Relaxed structures from a DFT study of interstitial H at the (112)[1-10] symmetric tilt grain boundary in C11b MoSi2

They can include metastable forms and reference structures, such as a clean host or a free molecule. Learned potentials proposed many of the starting structures, and made any amorphous part.

A periodic cell (HMo56Si112), relaxed in r2SCAN with the first 20 atoms held:
169
Lattice="9.056 0 0 4.528 9.0347 0 0 0 28.2001" pbc="T T T"
Mo 1.132 0.516 0
Mo 5.66 0.516 0
Mo 5.66 5.033 0
Mo 10.188 5.033 0
Si 3.396 4.014 1.13
Si 7.924 4.014 1.13
Si 7.924 8.532 1.13
Si 12.452 8.532 1.13
Si 5.66 2.734 1.343
Si 10.188 2.734 1.343
Si 5.66 7.251 1.343
Si 10.188 7.251 1.343
Si 5.66 2.734 26.857
Si 10.188 2.734 26.857
Si 5.66 7.251 26.857
Si 10.188 7.251 26.857
Si 3.396 4.014 27.07
Si 7.924 4.014 27.07
Si 7.924 8.532 27.07
Si 12.452 8.532 27.07
Mo 3.395 1.693 2.202
Mo 7.923 1.693 2.202
Mo 3.395 6.21 2.202
Mo 7.923 6.21 2.202
Si 1.131 0.559 2.745
Si 5.659 0.559 2.745
Si 5.659 5.076 2.745
Si 10.187 5.076 2.745
Si 3.394 3.957 3.556
Si 7.922 3.957 3.556
Si 7.922 8.474 3.556
Si 12.45 8.474 3.556
Mo 5.658 2.821 4.092
Mo 10.186 2.821 4.092
Mo 5.658 7.339 4.091
Mo 10.186 7.339 4.092
Si 3.393 1.702 4.742
Si 7.921 1.702 4.742
Si 3.393 6.22 4.742
Si 7.921 6.22 4.742
Si 1.129 0.552 5.41
Si 5.657 0.552 5.41
Si 5.657 5.07 5.41
Si 10.185 5.069 5.41
Mo 3.392 3.956 6.089
Mo 7.92 3.956 6.089
Mo 7.921 8.473 6.089
Mo 12.448 8.473 6.09
Si 5.656 2.836 6.701
Si 10.184 2.835 6.701
Si 5.656 7.353 6.701
Si 10.184 7.353 6.701
Si 3.392 1.687 7.393
Si 7.92 1.687 7.395
Si 3.392 6.204 7.395
Si 7.92 6.204 7.395
Mo 1.127 0.568 8.014
Mo 5.656 0.568 8.013
Mo 5.655 5.085 8.013
Mo 10.184 5.084 8.014
Si 3.391 3.97 8.686
Si 7.919 3.97 8.685
Si 7.919 8.487 8.685
Si 12.447 8.488 8.686
Si 5.654 2.82 9.354
Si 10.183 2.82 9.356
Si 5.654 7.337 9.354
Si 10.182 7.337 9.353
Mo 3.39 1.702 10.013
Mo 7.92 1.703 10.014
Mo 3.39 6.217 10.015
Mo 7.918 6.218 10.011
Si 1.126 0.567 10.541
Si 5.655 0.566 10.539
Si 5.653 5.083 10.541
Si 10.183 5.084 10.54
Si 7.918 3.964 11.349
Si 7.916 8.479 11.346
Si 3.388 3.963 11.353
Si 12.444 8.481 11.351
Mo 5.655 2.832 11.9
Mo 10.183 2.837 11.914
Mo 5.652 7.347 11.896
Mo 10.179 7.35 11.896
Si 3.414 1.77 12.729
Si 7.913 1.789 12.754
Si 3.389 6.3 12.751
Si 7.909 6.314 12.753
Si 1.117 0.503 12.963
Si 5.658 0.508 12.967
Si 5.661 5.032 12.968
Si 10.163 5.051 12.964
Mo 3.337 3.979 14.114
Mo 7.901 4.008 14.107
Mo 7.906 8.539 14.106
Mo 12.442 8.524 14.102
H 1.731 2.875 14.45
Si 1.111 0.486 15.226
Si 5.679 0.502 15.227
Si 5.645 5.025 15.227
Si 10.143 5.07 15.224
Si 7.911 1.784 15.44
Si 3.384 6.301 15.448
Si 7.904 6.313 15.444
Si 3.446 1.746 15.489
Mo 10.191 2.832 16.243
Mo 5.661 2.827 16.305
Mo 5.653 7.341 16.305
Mo 10.181 7.352 16.308
Si 3.399 3.966 16.849
Si 7.919 3.962 16.85
Si 7.917 8.472 16.857
Si 12.448 8.478 16.85
Si 1.13 0.567 17.653
Si 5.659 0.563 17.659
Si 5.659 5.082 17.657
Si 10.19 5.082 17.653
Mo 3.389 1.702 18.186
Mo 7.934 1.706 18.181
Mo 3.392 6.216 18.187
Mo 7.924 6.215 18.189
Si 5.66 2.818 18.847
Si 5.658 7.335 18.846
Si 10.186 7.336 18.847
Si 10.192 2.812 18.862
Si 3.397 3.97 19.514
Si 7.923 3.97 19.513
Si 7.923 8.485 19.517
Si 12.452 8.487 19.515
Mo 1.132 0.567 20.184
Mo 5.661 0.568 20.184
Mo 5.66 5.083 20.186
Mo 10.188 5.083 20.18
Si 3.397 1.685 20.808
Si 7.924 1.686 20.805
Si 3.396 6.203 20.805
Si 7.924 6.202 20.806
Si 5.66 2.835 21.499
Si 10.188 2.834 21.501
Si 5.66 7.351 21.5
Si 10.188 7.352 21.499
Mo 3.396 3.955 22.11
Mo 7.924 3.955 22.11
Mo 7.925 8.472 22.11
Mo 12.452 8.472 22.109
Si 1.132 0.551 22.79
Si 5.66 0.551 22.791
Si 5.66 5.068 22.791
Si 10.188 5.068 22.79
Si 3.396 1.702 23.458
Si 7.924 1.702 23.458
Si 3.396 6.219 23.458
Si 7.925 6.219 23.458
Mo 5.66 2.821 24.107
Mo 10.188 2.821 24.107
Mo 5.66 7.338 24.108
Mo 10.188 7.338 24.108
Si 3.396 3.956 24.644
Si 7.924 3.956 24.644
Si 7.924 8.473 24.645
Si 12.453 8.473 24.644
Si 1.132 0.558 25.456
Si 5.661 0.558 25.456
Si 5.66 5.076 25.456
Si 10.188 5.076 25.455
Mo 3.396 1.692 25.997
Mo 7.925 1.692 25.997
Mo 3.396 6.209 25.997
Mo 7.924 6.209 25.997

A periodic cell (HMo56Si112), relaxed in r2SCAN with the first 20 atoms held:
169
Lattice="9.056 0 0 4.528 9.0347 0 0 0 28.2001" pbc="T T T"
Mo 1.132 0.516 0
Mo 5.66 0.516 0
Mo 5.66 5.033 0
Mo 10.188 5.033 0
Si 3.396 4.014 1.13
Si 7.924 4.014 1.13
Si 7.924 8.532 1.13
Si 12.452 8.532 1.13
Si 5.66 2.734 1.343
Si 10.188 2.734 1.343
Si 5.66 7.251 1.343
Si 10.188 7.251 1.343
Si 5.66 2.734 26.857
Si 10.188 2.734 26.857
Si 5.66 7.251 26.857
Si 10.188 7.251 26.857
Si 3.396 4.014 27.07
Si 7.924 4.014 27.07
Si 7.924 8.532 27.07
Si 12.452 8.532 27.07
Mo 3.395 1.693 2.2
Mo 7.923 1.693 2.2
Mo 3.395 6.21 2.2
Mo 7.923 6.21 2.2
Si 1.131 0.56 2.743
Si 5.659 0.56 2.743
Si 5.659 5.077 2.743
Si 10.187 5.077 2.743
Si 3.394 3.958 3.553
Si 7.922 3.958 3.553
Si 7.922 8.475 3.553
Si 12.45 8.475 3.553
Mo 5.658 2.823 4.088
Mo 10.186 2.823 4.088
Mo 5.658 7.34 4.088
Mo 10.186 7.34 4.088
Si 3.394 1.704 4.739
Si 7.922 1.704 4.739
Si 3.394 6.221 4.738
Si 7.922 6.221 4.739
Si 1.13 0.554 5.406
Si 5.657 0.554 5.406
Si 5.658 5.071 5.405
Si 10.185 5.071 5.406
Mo 3.393 3.958 6.084
Mo 7.921 3.958 6.085
Mo 7.921 8.475 6.085
Mo 12.449 8.475 6.084
Si 5.657 2.837 6.696
Si 10.185 2.838 6.697
Si 5.657 7.355 6.696
Si 10.185 7.355 6.696
Si 3.393 1.689 7.389
Si 7.921 1.689 7.389
Si 3.393 6.206 7.386
Si 7.921 6.207 7.389
Mo 1.129 0.57 8.007
Mo 5.657 0.57 8.008
Mo 5.656 5.087 8.006
Mo 10.185 5.087 8.007
Si 3.392 3.973 8.679
Si 7.92 3.973 8.68
Si 7.92 8.491 8.68
Si 12.448 8.491 8.678
Si 5.656 2.822 9.347
Si 10.184 2.823 9.348
Si 5.657 7.341 9.346
Si 10.183 7.341 9.348
Mo 3.392 1.705 10.006
Mo 7.92 1.706 10.005
Mo 3.392 6.222 10.003
Mo 7.92 6.223 10.006
Si 1.128 0.57 10.535
Si 5.655 0.57 10.535
Si 5.659 5.084 10.529
Si 10.182 5.085 10.533
Si 3.391 3.963 11.341
Si 7.919 3.967 11.345
Si 7.92 8.485 11.344
Si 12.447 8.492 11.339
Mo 5.654 2.835 11.891
Mo 10.185 2.835 11.893
Mo 5.654 7.353 11.889
Mo 10.184 7.353 11.891
Si 3.391 1.789 12.744
Si 7.919 1.795 12.74
Si 3.396 6.305 12.69
Si 7.918 6.31 12.743
Si 1.13 0.515 12.962
Si 5.654 0.516 12.963
Si 5.648 5.035 12.952
Si 10.176 5.033 12.96
Mo 3.388 4.015 14.099
Mo 7.921 4.008 14.101
Mo 7.916 8.527 14.101
Mo 12.441 8.532 14.093
Si 1.125 0.51 15.222
Si 5.644 0.512 15.224
Si 5.706 5.006 15.202
Si 10.158 5.008 15.225
Si 3.291 6.317 15.254
Si 3.389 1.785 15.432
Si 7.913 1.786 15.438
Si 7.927 6.309 15.435
Mo 5.651 2.834 16.311
Mo 10.18 2.822 16.306
Mo 5.65 7.344 16.299
Mo 10.194 7.342 16.3
H 4.349 6.055 16.682
Si 7.933 3.952 16.846
Si 7.92 8.478 16.848
Si 12.435 8.503 16.845
Si 3.372 3.924 16.868
Si 1.126 0.563 17.657
Si 5.655 0.56 17.657
Si 5.722 5.027 17.691
Si 10.186 5.08 17.656
Mo 3.392 1.694 18.193
Mo 7.919 1.697 18.191
Mo 3.389 6.214 18.212
Mo 7.921 6.216 18.188
Si 5.652 2.799 18.864
Si 10.183 2.815 18.85
Si 5.663 7.336 18.858
Si 10.185 7.334 18.85
Si 3.392 3.962 19.525
Si 7.926 3.964 19.522
Si 7.923 8.482 19.519
Si 12.45 8.487 19.522
Mo 1.13 0.562 20.188
Mo 5.657 0.562 20.189
Mo 5.659 5.08 20.192
Mo 10.186 5.081 20.187
Si 3.393 1.681 20.811
Si 7.922 1.682 20.811
Si 3.397 6.199 20.82
Si 7.924 6.2 20.81
Si 5.659 2.83 21.507
Si 10.186 2.832 21.503
Si 5.659 7.35 21.506
Si 10.187 7.349 21.505
Mo 3.395 3.952 22.114
Mo 7.923 3.953 22.113
Mo 7.922 8.469 22.113
Mo 12.451 8.47 22.115
Si 1.131 0.549 22.794
Si 5.659 0.548 22.794
Si 5.66 5.065 22.798
Si 10.187 5.066 22.794
Si 3.395 1.699 23.462
Si 7.923 1.7 23.461
Si 3.395 6.217 23.464
Si 7.923 6.217 23.461
Mo 5.659 2.819 24.11
Mo 10.187 2.819 24.11
Mo 5.659 7.337 24.11
Mo 10.187 7.337 24.11
Si 3.395 3.954 24.647
Si 7.924 3.955 24.647
Si 7.923 8.472 24.647
Si 12.451 8.472 24.647
Si 1.132 0.557 25.459
Si 5.66 0.557 25.459
Si 5.66 5.075 25.459
Si 10.188 5.075 25.458
Mo 3.396 1.692 25.998
Mo 7.924 1.692 25.998
Mo 3.396 6.209 25.999
Mo 7.924 6.209 25.998

A periodic cell (HMo56Si112), relaxed in r2SCAN with the first 20 atoms held:
169
Lattice="9.056 0 0 4.528 9.0347 0 0 0 28.2001" pbc="T T T"
Mo 1.132 0.516 0
Mo 5.66 0.516 0
Mo 5.66 5.033 0
Mo 10.188 5.033 0
Si 3.396 4.014 1.13
Si 7.924 4.014 1.13
Si 7.924 8.532 1.13
Si 12.452 8.532 1.13
Si 5.66 2.734 1.343
Si 10.188 2.734 1.343
Si 5.66 7.251 1.343
Si 10.188 7.251 1.343
Si 5.66 2.734 26.857
Si 10.188 2.734 26.857
Si 5.66 7.251 26.857
Si 10.188 7.251 26.857
Si 3.396 4.014 27.07
Si 7.924 4.014 27.07
Si 7.924 8.532 27.07
Si 12.452 8.532 27.07
Mo 3.397 1.692 2.203
Mo 7.925 1.692 2.203
Mo 3.397 6.209 2.203
Mo 7.925 6.209 2.203
Si 1.133 0.557 2.741
Si 5.661 0.558 2.742
Si 5.661 5.075 2.741
Si 10.189 5.076 2.741
Si 3.397 3.956 3.554
Si 7.925 3.956 3.552
Si 7.926 8.473 3.555
Si 12.453 8.472 3.554
Mo 5.661 2.82 4.093
Mo 10.189 2.82 4.09
Mo 5.661 7.338 4.092
Mo 10.189 7.338 4.094
Si 3.398 1.701 4.739
Si 7.924 1.701 4.739
Si 3.397 6.219 4.74
Si 7.925 6.219 4.74
Si 1.134 0.547 5.405
Si 5.662 0.55 5.409
Si 5.66 5.068 5.405
Si 10.19 5.07 5.408
Mo 3.397 3.955 6.089
Mo 7.925 3.955 6.086
Mo 7.926 8.472 6.091
Mo 12.454 8.471 6.09
Si 5.662 2.834 6.697
Si 10.185 2.831 6.676
Si 5.662 7.349 6.695
Si 10.19 7.352 6.7
Si 3.404 1.683 7.389
Si 7.925 1.683 7.389
Si 3.394 6.204 7.391
Si 7.929 6.205 7.395
Mo 1.136 0.568 8.014
Mo 5.662 0.567 8.016
Mo 5.661 5.085 8.011
Mo 10.19 5.075 8.018
Si 3.422 3.981 8.684
Si 7.905 3.975 8.662
Si 7.928 8.485 8.688
Si 12.456 8.482 8.683
Si 10.284 2.806 9.271
Si 5.663 2.818 9.356
Si 5.664 7.335 9.353
Si 10.187 7.338 9.355
Mo 3.397 1.701 10.015
Mo 7.917 1.689 10.004
Mo 3.399 6.22 10.009
Mo 7.923 6.211 10.02
Si 1.139 0.544 10.546
Si 5.66 0.562 10.549
H 8.983 3.064 10.537
Si 5.645 5.086 10.54
Si 10.21 5.108 10.551
Si 3.398 3.965 11.36
Si 7.924 8.479 11.358
Si 12.452 8.478 11.359
Si 7.84 4.07 11.475
Mo 5.662 2.833 11.898
Mo 10.188 2.833 11.898
Mo 5.658 7.349 11.899
Mo 10.187 7.35 11.9
Si 3.399 1.784 12.768
Si 7.911 1.777 12.79
Si 3.391 6.311 12.767
Si 7.924 6.327 12.786
Si 1.131 0.506 12.98
Si 5.656 0.508 12.98
Si 5.626 5.035 12.985
Si 10.197 5.031 12.982
Mo 3.391 4.009 14.095
Mo 7.923 4.01 14.103
Mo 7.921 8.532 14.104
Mo 12.448 8.53 14.101
Si 1.129 0.514 15.239
Si 5.657 0.514 15.24
Si 5.666 5.032 15.241
Si 10.185 5.031 15.241
Si 3.394 1.792 15.456
Si 7.923 1.79 15.461
Si 3.396 6.307 15.455
Si 7.923 6.309 15.46
Mo 5.66 2.834 16.307
Mo 10.186 2.834 16.307
Mo 5.659 7.351 16.307
Mo 10.187 7.351 16.307
Si 3.395 3.966 16.854
Si 7.923 3.964 16.864
Si 7.923 8.484 16.856
Si 12.451 8.483 16.856
Si 1.131 0.568 17.664
Si 5.659 0.568 17.665
Si 5.658 5.085 17.665
Si 10.188 5.085 17.665
Mo 3.395 1.704 18.193
Mo 7.923 1.704 18.195
Mo 3.395 6.221 18.193
Mo 7.923 6.221 18.194
Si 5.659 2.822 18.851
Si 10.188 2.822 18.851
Si 5.659 7.34 18.85
Si 10.187 7.339 18.85
Si 3.396 3.972 19.518
Si 7.923 3.972 19.52
Si 7.923 8.49 19.519
Si 12.452 8.489 19.519
Mo 1.132 0.569 20.192
Mo 5.66 0.569 20.192
Mo 5.66 5.086 20.192
Mo 10.188 5.086 20.192
Si 3.396 1.688 20.809
Si 7.924 1.688 20.81
Si 3.396 6.206 20.809
Si 7.924 6.206 20.81
Si 5.66 2.837 21.502
Si 10.188 2.837 21.502
Si 5.66 7.354 21.502
Si 10.188 7.354 21.502
Mo 3.396 3.957 22.115
Mo 7.924 3.957 22.115
Mo 7.924 8.474 22.115
Mo 12.452 8.474 22.115
Si 1.132 0.553 22.793
Si 5.66 0.553 22.793
Si 5.66 5.071 22.793
Si 10.188 5.071 22.793
Si 3.396 1.704 23.46
Si 7.924 1.704 23.46
Si 3.396 6.221 23.46
Si 7.924 6.221 23.46
Mo 5.66 2.822 24.112
Mo 10.188 2.822 24.112
Mo 5.66 7.34 24.112
Mo 10.188 7.34 24.112
Si 3.396 3.958 24.646
Si 7.924 3.958 24.646
Si 7.924 8.475 24.646
Si 12.452 8.475 24.646
Si 1.132 0.56 25.456
Si 5.66 0.56 25.456
Si 5.66 5.077 25.456
Si 10.188 5.077 25.456
Mo 3.396 1.693 26
Mo 7.924 1.693 26
Mo 3.396 6.21 26
Mo 7.924 6.21 26

A periodic cell (HMo56Si112), relaxed in r2SCAN with the first 20 atoms held:
169
Lattice="9.056 0 0 4.528 9.0347 0 0 0 28.2001" pbc="T T T"
Mo 1.132 0.516 0
Mo 5.66 0.516 0
Mo 5.66 5.033 0
Mo 10.188 5.033 0
Si 3.396 4.014 1.13
Si 7.924 4.014 1.13
Si 7.924 8.532 1.13
Si 12.452 8.532 1.13
Si 5.66 2.734 1.343
Si 10.188 2.734 1.343
Si 5.66 7.251 1.343
Si 10.188 7.251 1.343
Si 5.66 2.734 26.857
Si 10.188 2.734 26.857
Si 5.66 7.251 26.857
Si 10.188 7.251 26.857
Si 3.396 4.014 27.07
Si 7.924 4.014 27.07
Si 7.924 8.532 27.07
Si 12.452 8.532 27.07
Mo 3.396 1.691 2.2
Mo 7.924 1.691 2.201
Mo 3.396 6.208 2.201
Mo 7.924 6.208 2.201
Si 1.131 0.556 2.74
Si 5.66 0.556 2.74
Si 5.66 5.073 2.74
Si 10.188 5.073 2.74
Si 3.395 3.954 3.552
Si 7.923 3.952 3.552
Si 7.923 8.47 3.551
Si 12.451 8.47 3.553
Mo 5.66 2.817 4.089
Mo 10.187 2.817 4.089
Mo 5.66 7.334 4.09
Mo 10.187 7.334 4.09
Si 3.395 1.698 4.733
Si 7.923 1.698 4.738
Si 3.395 6.215 4.738
Si 7.923 6.213 4.736
Si 1.13 0.546 5.403
Si 5.66 0.546 5.403
Si 5.659 5.063 5.404
Si 10.187 5.063 5.404
Mo 7.923 3.948 6.085
Mo 3.395 3.95 6.085
Mo 7.923 8.466 6.083
Mo 12.451 8.467 6.087
Si 5.66 2.83 6.696
Si 10.186 2.83 6.696
Si 5.658 7.345 6.693
Si 10.188 7.345 6.693
Si 3.395 1.671 7.362
Si 7.923 1.677 7.388
Si 3.395 6.198 7.39
Si 7.923 6.192 7.387
Mo 1.134 0.56 8.008
Mo 5.655 0.56 8.008
Mo 5.656 5.075 8.01
Mo 10.189 5.075 8.01
Si 3.395 3.971 8.677
Si 7.923 3.953 8.674
Si 7.923 8.472 8.666
Si 12.451 8.479 8.681
Si 5.656 2.815 9.35
Si 10.189 2.815 9.35
Si 5.655 7.326 9.346
Si 10.19 7.326 9.346
Mo 3.394 1.69 10.002
Mo 7.922 1.696 10.007
Mo 3.394 6.211 10.014
Mo 7.922 6.191 9.991
Si 1.095 0.559 10.532
Si 5.693 0.559 10.532
Si 5.656 5.073 10.543
Si 10.189 5.073 10.543
Si 7.922 8.316 11.304
Si 3.394 3.961 11.364
Si 7.922 3.951 11.355
Si 12.45 8.475 11.358
H 3.392 0.947 11.555
Mo 5.649 2.83 11.897
Mo 10.195 2.83 11.897
Mo 5.665 7.346 11.893
Mo 10.179 7.346 11.893
Si 7.922 1.785 12.763
Si 3.394 6.309 12.765
Si 7.922 6.286 12.807
Si 1.147 0.51 12.974
Si 5.642 0.51 12.974
Si 3.395 1.857 12.989
Si 5.657 5.026 12.978
Si 10.187 5.026 12.978
Mo 3.393 4.038 14.128
Mo 7.921 4.01 14.102
Mo 7.921 8.532 14.12
Mo 12.449 8.531 14.096
Si 1.116 0.517 15.237
Si 5.673 0.517 15.237
Si 5.66 5.039 15.241
Si 10.184 5.039 15.241
Si 3.394 1.789 15.528
Si 7.922 1.794 15.456
Si 3.394 6.323 15.467
Si 7.922 6.307 15.468
Mo 5.658 2.84 16.313
Mo 10.186 2.84 16.313
Mo 5.659 7.357 16.311
Mo 10.185 7.357 16.311
Si 3.394 3.981 16.867
Si 7.922 3.97 16.86
Si 7.922 8.486 16.86
Si 12.45 8.489 16.86
Si 1.129 0.571 17.668
Si 5.659 0.571 17.668
Si 5.658 5.09 17.668
Si 10.186 5.09 17.668
Mo 3.394 1.709 18.201
Mo 7.922 1.708 18.196
Mo 3.394 6.227 18.2
Mo 7.922 6.225 18.197
Si 5.66 2.827 18.855
Si 10.185 2.826 18.855
Si 5.659 7.344 18.855
Si 10.187 7.344 18.855
Si 3.395 3.976 19.525
Si 7.923 3.976 19.522
Si 7.923 8.493 19.523
Si 12.451 8.493 19.522
Mo 1.131 0.573 20.195
Mo 5.658 0.573 20.195
Mo 5.659 5.09 20.195
Mo 10.186 5.09 20.195
Si 3.395 1.691 20.817
Si 7.923 1.692 20.812
Si 3.395 6.21 20.813
Si 7.923 6.209 20.813
Si 5.659 2.84 21.505
Si 10.187 2.84 21.505
Si 5.659 7.357 21.505
Si 10.187 7.357 21.505
Mo 3.395 3.96 22.118
Mo 7.923 3.96 22.117
Mo 7.923 8.477 22.118
Mo 12.451 8.477 22.117
Si 1.131 0.556 22.796
Si 5.659 0.556 22.796
Si 5.659 5.073 22.796
Si 10.187 5.073 22.796
Si 3.395 1.705 23.463
Si 7.923 1.706 23.462
Si 3.395 6.223 23.463
Si 7.923 6.223 23.462
Mo 5.659 2.824 24.113
Mo 10.187 2.824 24.113
Mo 5.66 7.341 24.113
Mo 10.187 7.341 24.113
Si 3.396 3.959 24.648
Si 7.924 3.959 24.648
Si 7.924 8.476 24.648
Si 12.452 8.476 24.648
Si 1.132 0.56 25.458
Si 5.66 0.56 25.458
Si 5.66 5.078 25.458
Si 10.188 5.078 25.458
Mo 3.396 1.694 26.001
Mo 7.924 1.694 26.001
Mo 3.396 6.211 26.001
Mo 7.924 6.211 26.001

A periodic cell (HMo56Si112), relaxed in r2SCAN with the first 20 atoms held:
169
Lattice="9.056 0 0 4.528 9.0347 0 0 0 28.2001" pbc="T T T"
Mo 1.132 0.516 0
Mo 5.66 0.516 0
Mo 5.66 5.033 0
Mo 10.188 5.033 0
Si 3.396 4.014 1.13
Si 7.924 4.014 1.13
Si 7.924 8.532 1.13
Si 12.452 8.532 1.13
Si 5.66 2.734 1.343
Si 10.188 2.734 1.343
Si 5.66 7.251 1.343
Si 10.188 7.251 1.343
Si 5.66 2.734 26.857
Si 10.188 2.734 26.857
Si 5.66 7.251 26.857
Si 10.188 7.251 26.857
Si 3.396 4.014 27.07
Si 7.924 4.014 27.07
Si 7.924 8.532 27.07
Si 12.452 8.532 27.07
Mo 3.396 1.693 2.201
Mo 7.924 1.693 2.201
Mo 3.396 6.21 2.201
Mo 7.924 6.21 2.201
Si 1.132 0.559 2.742
Si 5.66 0.559 2.743
Si 5.66 5.076 2.743
Si 10.188 5.076 2.743
Si 3.396 3.957 3.554
Si 7.924 3.957 3.554
Si 7.924 8.474 3.554
Si 12.452 8.474 3.554
Mo 5.66 2.822 4.09
Mo 10.188 2.822 4.089
Mo 5.66 7.339 4.09
Mo 10.188 7.339 4.09
Si 3.396 1.703 4.739
Si 7.924 1.703 4.74
Si 3.396 6.22 4.74
Si 7.924 6.22 4.74
Si 1.132 0.552 5.405
Si 5.66 0.552 5.406
Si 5.66 5.07 5.407
Si 10.188 5.07 5.407
Mo 3.395 3.956 6.086
Mo 7.924 3.956 6.087
Mo 7.924 8.473 6.086
Mo 12.452 8.473 6.086
Si 5.66 2.836 6.697
Si 10.187 2.836 6.698
Si 5.66 7.353 6.697
Si 10.187 7.353 6.697
Si 3.396 1.686 7.387
Si 7.923 1.688 7.391
Si 3.396 6.204 7.391
Si 7.923 6.204 7.391
Mo 1.132 0.568 8.008
Mo 5.659 0.567 8.009
Mo 5.659 5.085 8.01
Mo 10.188 5.085 8.011
Si 3.396 3.969 8.68
Si 7.923 3.971 8.681
Si 7.925 8.488 8.682
Si 12.453 8.488 8.678
Si 5.663 2.821 9.346
Si 10.187 7.336 9.348
Si 10.184 2.821 9.351
Si 5.66 7.336 9.351
Mo 3.395 1.703 10.009
Mo 7.922 1.701 10.006
Mo 3.396 6.219 10.008
Mo 7.922 6.22 10.009
Si 1.151 0.563 10.525
Si 5.657 0.564 10.535
Si 5.659 5.084 10.538
Si 10.186 5.083 10.541
Si 3.389 3.973 11.346
Si 7.927 3.97 11.34
Si 12.44 8.469 11.326
Si 7.921 8.48 11.353
Mo 5.657 2.836 11.887
Mo 10.18 2.821 11.898
Mo 10.188 7.345 11.894
Mo 5.66 7.353 11.9
Si 3.424 1.799 12.702
Si 7.864 1.82 12.749
Si 7.929 6.297 12.747
Si 3.389 6.298 12.756
Si 0.919 0.523 12.928
Si 5.654 0.504 12.965
Si 5.657 5.031 12.97
Si 10.189 5.02 12.97
H 2.252 0.715 14.103
Mo 3.401 4.002 14.1
Mo 7.92 4.015 14.1
Mo 8.006 8.499 14.1
Mo 12.417 8.524 14.1
Si 5.654 0.505 15.235
Si 5.658 5.031 15.23
Si 10.189 5.02 15.23
Si 0.916 0.524 15.272
Si 7.863 1.821 15.45
Si 3.389 6.298 15.444
Si 3.424 1.799 15.499
Si 7.929 6.297 15.453
Mo 5.657 2.837 16.313
Mo 10.179 2.822 16.302
Mo 10.188 7.345 16.305
Mo 5.66 7.353 16.299
Si 7.921 8.48 16.846
Si 3.389 3.973 16.854
Si 7.927 3.97 16.86
Si 12.44 8.47 16.874
Si 1.152 0.564 17.674
Si 5.657 0.564 17.665
Si 5.659 5.084 17.661
Si 10.186 5.084 17.659
Mo 3.395 1.703 18.191
Mo 7.922 1.701 18.194
Mo 3.396 6.22 18.191
Mo 7.922 6.221 18.191
Si 10.184 2.821 18.848
Si 5.66 7.336 18.849
Si 5.663 2.821 18.854
Si 10.187 7.337 18.852
Si 3.395 3.97 19.52
Si 7.923 3.972 19.519
Si 7.925 8.488 19.518
Si 12.453 8.488 19.522
Mo 1.132 0.568 20.192
Mo 5.659 0.568 20.191
Mo 5.659 5.085 20.19
Mo 10.188 5.085 20.189
Si 3.396 1.687 20.813
Si 7.923 1.688 20.809
Si 3.396 6.205 20.809
Si 7.923 6.205 20.809
Si 5.66 2.836 21.503
Si 10.187 2.836 21.502
Si 5.66 7.353 21.503
Si 10.187 7.353 21.503
Mo 3.395 3.956 22.113
Mo 7.923 3.956 22.113
Mo 7.923 8.473 22.114
Mo 12.452 8.474 22.114
Si 1.132 0.552 22.794
Si 5.66 0.552 22.794
Si 5.66 5.07 22.793
Si 10.187 5.07 22.793
Si 3.396 1.703 23.461
Si 7.924 1.703 23.46
Si 3.396 6.22 23.46
Si 7.924 6.22 23.46
Mo 5.66 2.822 24.11
Mo 10.188 2.822 24.111
Mo 5.66 7.339 24.11
Mo 10.188 7.339 24.11
Si 3.396 3.957 24.646
Si 7.924 3.957 24.646
Si 7.924 8.474 24.646
Si 12.452 8.474 24.646
Si 1.132 0.559 25.457
Si 5.66 0.559 25.457
Si 5.66 5.076 25.457
Si 10.188 5.076 25.457
Mo 3.396 1.693 25.999
Mo 7.924 1.693 25.999
Mo 3.396 6.21 25.999
Mo 7.924 6.21 25.999
